Relaxed structures: Pm-3m NdZn(110) on Fd-3m ZnRh2O4(110)

3 cells of NdZn(110) on 1 of ZnRh2O4(110), with [1-11] along [1-10]; the film is strained by −4.9% and −4.9% in the plane and +5.3% along its normal. The learned potential PET-MAD placed the film on the substrate, for up to three pairs of terminations. DFT then relaxed up to 6 Å on each side of the interface, with the rest of the substrate held and the rest of the film rigid, and the same atoms of each slab alone.

The interface (15 Nd, 64 O, 32 Rh and 31 Zn atoms), relaxed in r2SCAN+rVV10:
142
Lattice="6.0143 0 0 0 8.5055 0 0 0 50.4" pbc="T T F"
Rh 6.014 3.13 6.566
O 0.002 1.215 6.777
O 3.007 1.213 6.883
Rh 1.532 1.063 8.079
Rh 4.483 1.061 8.079
O 1.361 3.161 8.106
O 4.654 3.16 8.104
O 1.627 7.588 8.222
O 4.389 7.587 8.222
Zn 3.008 4.035 8.482
Zn 0.002 6.809 8.657
O 3.008 0.99 9.534
O 0.003 1.149 9.519
Rh 0.001 3.187 9.633
Rh 3.008 7.467 9.645
O 6.013 5.239 9.794
O 3.007 5.412 9.79
O 1.38 3.263 11.144
O 4.635 3.265 11.144
Zn 0.002 0.042 11.156
Zn 3.008 2.091 11.164
Rh 1.502 5.316 11.178
Rh 4.512 5.318 11.178
O 1.606 7.358 11.172
O 4.408 7.358 11.174
O 0 5.234 12.55
O 3.007 5.398 12.55
Rh 0 3.19 12.666
Rh 3.007 7.442 12.666
O 3.007 0.981 12.782
O 0 1.145 12.782
Rh 1.504 1.063 14.169
Rh 4.511 1.063 14.169
O 1.388 3.107 14.169
O 4.627 3.107 14.169
Zn 3.007 4.253 14.169
Zn 0 6.379 14.169
O 1.62 7.524 14.169
O 4.395 7.524 14.169
O 3.007 0.981 15.557
O 0 1.145 15.557
Rh 0 3.19 15.673
Rh 3.007 7.442 15.673
O 0 5.234 15.789
O 3.007 5.398 15.789
Zn 0 0 17.177
Zn 3.007 2.126 17.177
O 1.388 3.272 17.177
O 4.627 3.272 17.177
Rh 1.504 5.316 17.177
Rh 4.511 5.316 17.177
O 1.62 7.36 17.177
O 4.395 7.36 17.177
O 0 5.234 18.564
O 3.007 5.398 18.564
Rh 0 3.19 18.68
Rh 3.007 7.442 18.68
O 3.007 0.981 18.796
O 0 1.145 18.796
Rh 1.504 1.063 20.184
Rh 4.511 1.063 20.184
O 1.388 3.107 20.184
O 4.627 3.107 20.184
Zn 3.007 4.253 20.184
Zn 0 6.379 20.184
O 1.62 7.524 20.184
O 4.395 7.524 20.184
O 3.007 0.981 21.571
O 0 1.145 21.571
Rh 0 3.19 21.687
Rh 3.007 7.442 21.687
O 0 5.234 21.803
O 3.007 5.398 21.803
Zn 0 0 23.191
Zn 3.007 2.126 23.191
O 1.388 3.272 23.191
O 4.627 3.272 23.191
Rh 1.504 5.316 23.191
Rh 4.511 5.316 23.191
O 1.62 7.36 23.191
O 4.395 7.36 23.191
O 0 5.234 24.578
O 3.007 5.398 24.578
Rh 0 3.19 24.694
Rh 3.007 7.442 24.694
O 3.007 0.981 24.81
O 0 1.145 24.81
O 4.424 7.532 26.13
Rh 1.508 1.062 26.213
Rh 4.516 1.061 26.193
O 1.368 3.107 26.22
O 4.606 3.096 26.157
Zn 2.996 4.224 26.186
Zn 0.013 6.394 26.207
O 1.639 7.519 26.23
O 3.022 0.967 27.589
O 0.005 1.15 27.59
Rh 5.954 3.175 27.69
Rh 3.098 7.439 27.663
O 6 5.197 27.807
O 3.032 5.4 27.802
O 4.783 7.329 28.854
O 4.398 3.263 29.049
O 1.288 3.314 29.169
Rh 1.512 5.316 29.178
Rh 4.517 5.31 29.164
O 1.759 7.32 29.163
Zn 0.366 0.134 29.337
Zn 2.782 2.072 29.349
O 5.982 5.254 30.597
O 2.994 5.43 30.647
Nd 3.576 7.743 30.66
Nd 5.692 2.892 30.883
Rh 1.743 1.044 31.55
Zn 2.643 3.229 32.214
Nd 1.209 6 32.303
Zn 5.771 0.05 32.593
Zn 4.216 5.226 32.838
Zn 3.671 1.289 33.322
Nd 0.729 1.581 34.819
Zn 5.959 4.647 34.893
Nd 4.263 7.388 34.93
Nd 2.999 3.919 35.085
Zn 1.255 7.081 35.224
Zn 1.702 2.762 37.699
Nd 4.709 2.762 37.699
Nd 0.7 5.597 37.699
Zn 3.707 5.597 37.699
Nd 2.705 8.432 37.699
Zn 5.712 8.432 37.699
Nd 0.707 1.336 40.326
Nd 2.712 4.171 40.326
Nd 4.717 7.006 40.326
Zn 3.72 1.343 41.068
Zn 5.725 4.178 41.068
Zn 1.715 7.014 41.068
Zn 1.724 2.756 42.906
Zn 3.728 5.591 42.906
Zn 5.733 8.426 42.906
Nd 4.727 2.752 43.639
Nd 0.718 5.587 43.639
Nd 2.722 8.422 43.639

The strained slab of Pm-3m NdZn(110) alone (15 Nd and 15 Zn atoms), relaxed in r2SCAN+rVV10:
30
Lattice="6.0143 0 0 0 8.5055 0 0 0 25.6" pbc="T T F"
Nd 4.745 2.688 7.038
Nd 0.736 5.523 7.038
Nd 2.74 8.358 7.038
Zn 1.738 2.687 7.726
Zn 3.743 5.522 7.726
Zn 5.748 8.358 7.726
Zn 3.737 1.274 9.537
Zn 5.742 4.109 9.537
Zn 1.733 6.944 9.537
Nd 0.731 1.274 10.225
Nd 2.735 4.109 10.225
Nd 4.74 6.944 10.225
Zn 1.731 2.695 12.796
Nd 4.738 2.695 12.796
Nd 0.728 5.53 12.796
Zn 3.736 5.53 12.796
Nd 2.733 8.366 12.796
Zn 5.74 8.366 12.796
Nd 0.736 1.269 15.422
Nd 2.741 4.104 15.422
Nd 4.745 6.939 15.422
Zn 3.749 1.277 16.164
Zn 5.753 4.112 16.164
Zn 1.744 6.947 16.164
Zn 1.752 2.689 18.003
Zn 3.757 5.524 18.003
Zn 5.762 8.359 18.003
Nd 4.756 2.685 18.735
Nd 0.746 5.521 18.735
Nd 2.751 8.356 18.735

The interface (15 Nd, 64 O, 32 Rh and 31 Zn atoms), relaxed in r2SCAN+rVV10:
142
Lattice="6.0143 0 0 0 8.5055 0 0 0 51.2" pbc="T T F"
O 1.12 3.341 6.764
Rh 1.469 5.368 6.942
O 1.909 7.204 6.857
Zn 2.135 1.981 7.332
O 2.953 5.316 8.226
O 5.998 5.281 8.202
Rh 5.927 3.287 8.379
Rh 3.035 7.325 8.365
O 3.023 0.884 8.473
O 0.001 1.239 8.514
O 1.301 3.102 9.827
Zn 0.025 6.369 9.821
Rh 1.486 1.058 9.888
Rh 4.524 1.067 9.874
O 4.57 3.123 9.912
Zn 2.966 4.286 9.864
O 1.689 7.536 9.857
O 4.446 7.528 9.903
O 3.019 0.962 11.279
O 5.997 1.158 11.254
Rh 5.993 3.196 11.382
Rh 3.029 7.439 11.379
O 0.002 5.237 11.488
O 3.004 5.393 11.496
Zn 0 0 12.878
Zn 3.007 2.126 12.878
O 1.388 3.272 12.878
O 4.627 3.272 12.878
Rh 1.504 5.316 12.878
Rh 4.511 5.316 12.878
O 1.62 7.36 12.878
O 4.395 7.36 12.878
O 0 5.234 14.266
O 3.007 5.398 14.266
Rh 0 3.19 14.382
Rh 3.007 7.442 14.382
O 3.007 0.981 14.498
O 0 1.145 14.498
Rh 1.504 1.063 15.885
Rh 4.511 1.063 15.885
O 1.388 3.107 15.885
O 4.627 3.107 15.885
Zn 3.007 4.253 15.885
Zn 0 6.379 15.885
O 1.62 7.524 15.885
O 4.395 7.524 15.885
O 3.007 0.981 17.273
O 0 1.145 17.273
Rh 0 3.19 17.389
Rh 3.007 7.442 17.389
O 0 5.234 17.505
O 3.007 5.398 17.505
Zn 0 0 18.892
Zn 3.007 2.126 18.892
O 1.388 3.272 18.892
O 4.627 3.272 18.892
Rh 1.504 5.316 18.892
Rh 4.511 5.316 18.892
O 1.62 7.36 18.892
O 4.395 7.36 18.892
O 0 5.234 20.28
O 3.007 5.398 20.28
Rh 0 3.19 20.396
Rh 3.007 7.442 20.396
O 3.007 0.981 20.512
O 0 1.145 20.512
Rh 1.504 1.063 21.9
Rh 4.511 1.063 21.9
O 1.388 3.107 21.9
O 4.627 3.107 21.9
Zn 3.007 4.253 21.9
Zn 0 6.379 21.9
O 1.62 7.524 21.9
O 4.395 7.524 21.9
O 3.007 0.981 23.287
O 0 1.145 23.287
Rh 0 3.19 23.403
Rh 3.007 7.442 23.403
O 0 5.234 23.519
O 3.007 5.398 23.519
Zn 0 0 24.907
Zn 3.007 2.126 24.907
O 1.388 3.272 24.907
O 4.627 3.272 24.907
Rh 1.504 5.316 24.907
Rh 4.511 5.316 24.907
O 1.62 7.36 24.907
O 4.395 7.36 24.907
O 0.001 5.222 26.288
O 3.009 5.407 26.272
Rh 5.997 3.198 26.428
Rh 3.017 7.437 26.418
O 3.006 0.976 26.517
O 5.989 1.155 26.524
O 4.469 7.551 27.842
Rh 1.491 1.057 27.868
Rh 4.493 1.071 27.896
O 1.352 3.112 27.941
O 4.578 3.107 27.88
Zn 2.994 4.239 27.857
Zn 5.958 6.311 27.934
O 1.6 7.529 27.871
O 0.037 1.131 29.222
O 2.94 0.989 29.348
O 2.726 5.318 29.432
Rh 2.751 7.339 29.502
Rh 0.075 3.15 29.57
O 5.82 5.219 29.583
Zn 2.208 2.546 30.823
Nd 4.65 0.48 30.852
O 4.546 2.862 30.955
Rh 4.141 4.855 31.133
Nd 1.298 5.833 31.128
O 3.899 6.881 31.223
Zn 1.616 0.513 32.717
Nd 5.893 3.215 32.796
Zn 4.617 6.346 33.028
Zn 2.845 4.062 33.114
Zn 3.222 7.751 34.561
Zn 1.25 4.81 35.169
Nd 0.266 7.733 35.192
Nd 2.434 1.974 35.307
Zn 5.381 2.087 35.58
Nd 4.241 5.035 35.599
Zn 1.236 0.675 38.102
Nd 4.243 0.675 38.102
Nd 0.234 3.511 38.102
Zn 3.241 3.511 38.102
Nd 2.238 6.346 38.102
Zn 5.246 6.346 38.102
Nd 2.246 2.084 40.729
Nd 4.251 4.92 40.729
Nd 0.241 7.755 40.729
Zn 5.258 2.092 41.471
Zn 1.249 4.927 41.471
Zn 3.254 7.762 41.471
Zn 1.257 0.669 43.309
Zn 3.262 3.504 43.309
Zn 5.267 6.34 43.309
Nd 4.261 0.665 44.042
Nd 0.252 3.501 44.042
Nd 2.256 6.336 44.042
